Relaxed structures: GaP0.3125Sb0.6875/In0.0625Al0.9375P on In0.082Ga0.918As(001)

Each layer is strained to the substrate's lattice, and an alloy is one quasirandom cell.

Bulk GaP0.3125Sb0.6875, strained in its (001) plane (16 Ga, 5 P and 11 Sb atoms), relaxed in r2SCAN+rVV10:
32
Lattice="8.0426 0 0 0 8.0426 0 0 0 12.1533" pbc="T T T"
Ga 4.028 4.016 0.818
Ga 8.037 4.038 0.78
Ga 3.839 0 0.935
Ga 0.169 8.021 0.909
Sb 1.988 4.034 2.374
Sb 6.057 4.049 2.393
P 1.982 8.008 2.421
Sb 6.045 8.023 2.384
Ga 1.895 1.883 3.802
Ga 2 6.132 3.918
Ga 6.199 2.027 3.956
Ga 6.03 6.022 4.061
P 0.073 2.013 5.315
Sb 3.997 2.013 5.317
P 0.039 6.033 5.315
P 3.972 6.017 5.317
Ga 0.021 0 6.596
Ga 0.124 4.032 6.695
Ga 4.016 7.892 6.709
Ga 3.876 4.153 6.805
P 1.978 4.058 8.214
Sb 6.065 8.02 8.232
Sb 6.043 4.047 8.272
Sb 1.99 8.035 8.254
Ga 2.007 2.178 9.666
Ga 1.985 5.891 9.698
Ga 6.022 1.979 9.846
Ga 6.049 6.069 9.887
Sb 0.053 1.993 11.386
Sb 3.954 1.996 11.39
Sb 3.958 6.045 11.396
Sb 0.062 6.051 11.394

Bulk In0.0625Al0.9375P, strained in its (001) plane (In0.0625Al0.9375P), relaxed in r2SCAN+rVV10:
{"group": "P-4m2", "cell": {"a": 8.043, "c": 10.557}, "sites": [["Al", "1b", 0.5, 0.5, 0], ["Al", "1c", 0.5, 0.5, 0.5], ["Al", "1d", 0, 0, 0.5], ["Al", "2g", 0, 0.5, 0.4995], ["Al", "2g", 0, 0.5, 0.9997], ["Al", "8l", 0.2518, 0.2519, 0.7477], ["In", "1a", 0, 0, 0], ["P", "4j", 0, 0.2499, 0.3749], ["P", "4j", 0, 0.2621, 0.8669], ["P", "4k", 0.25, 0.5, 0.1252], ["P", "4k", 0.2513, 0.5, 0.6227]]}

A superlattice of the two layers (22 Al, 24 Ga, 2 In, 33 P and 15 Sb atoms), relaxed in r2SCAN:
96
Lattice="8.0426 0 0 0 8.0426 0 0 0 34.0902" pbc="T T T"
Ga 0.006 4.056 0.689
Ga 4.017 4.014 0.802
Ga 0.105 7.998 0.861
Ga 3.905 8.04 0.929
Sb 1.969 4.038 2.344
P 1.974 8.001 2.35
Sb 6.077 4.055 2.353
Sb 6.057 8.016 2.429
Ga 1.888 1.872 3.755
Ga 6.209 2.05 3.946
Ga 1.998 6.139 3.883
Ga 6.037 5.999 4.064
P 0.084 2.014 5.301
Sb 3.99 2.017 5.289
P 0.05 6.029 5.31
P 3.967 6.011 5.306
Ga 0.028 0.001 6.587
Ga 0.132 4.029 6.696
Ga 4.016 7.895 6.694
Ga 3.872 4.146 6.802
P 1.981 4.055 8.224
Sb 6.068 8.022 8.226
Sb 6.044 4.043 8.278
Sb 1.993 8.036 8.256
Ga 2.005 2.177 9.682
Ga 1.986 5.891 9.71
Ga 6.027 1.971 9.861
Ga 6.052 6.074 9.895
Sb 0.056 2 11.42
Sb 3.954 1.99 11.407
Sb 0.064 6.044 11.417
Sb 3.958 6.051 11.41
Ga 4.031 4.017 12.98
Ga 8.029 4.042 12.988
Ga 3.827 0 13.121
Ga 0.18 8.016 13.092
Sb 6.046 8.021 14.547
Sb 2.01 4.039 14.563
Sb 6.029 4.054 14.591
P 1.98 8.011 14.636
Ga 1.906 1.899 16.019
Ga 6.172 2.009 16.134
Ga 2.018 6.122 16.14
Ga 6.004 6.047 16.25
P 0.045 2.084 17.484
P 0.016 5.968 17.48
Sb 4.006 1.984 17.558
P 3.99 6.069 17.581
Al 0.028 4.038 18.883
In 0.002 8.04 18.941
Al 3.997 4.163 19.007
Al 4.016 7.911 19.077
P 6.061 4.049 20.263
P 1.983 4.051 20.309
P 2.074 8.019 20.423
P 5.967 8.018 20.412
Al 2.022 2.032 21.645
Al 6.02 2.038 21.628
Al 1.994 6.013 21.696
Al 6.05 6.005 21.677
P 4.025 2.028 22.964
P 8.039 2.016 22.951
P 4.026 6.015 22.977
P 8.039 6.026 23.01
Al 4.024 0.002 24.282
Al 8.04 0.011 24.297
Al 4.023 4.019 24.285
Al 8.041 4.009 24.301
P 2.014 0.004 25.617
P 6.029 0.004 25.618
P 2.026 4.016 25.594
P 6.017 4.016 25.595
Al 2.028 2.028 26.926
Al 6.016 2.026 26.923
Al 2.026 6.013 26.92
Al 6.017 6.015 26.917
P 8.04 2.111 28.191
P 8.039 5.928 28.189
P 4.025 2.015 28.268
P 4.025 6.025 28.269
Al 4.023 0.002 29.586
Al 4.03 4.016 29.609
Al 8.034 4.019 29.613
In -0.001 8.041 29.599
P 2.017 4.014 30.926
P 2.12 0.003 30.993
P 5.924 0.003 31
P 6.025 4.014 30.973
Al 2.047 6.021 32.249
Al 2.03 2.017 32.271
Al 6.01 1.992 32.309
Al 5.999 6.046 32.288
P 0.022 6.069 33.509
P 0.018 1.971 33.577
P 3.999 1.991 33.63
P 4.002 6.042 33.627
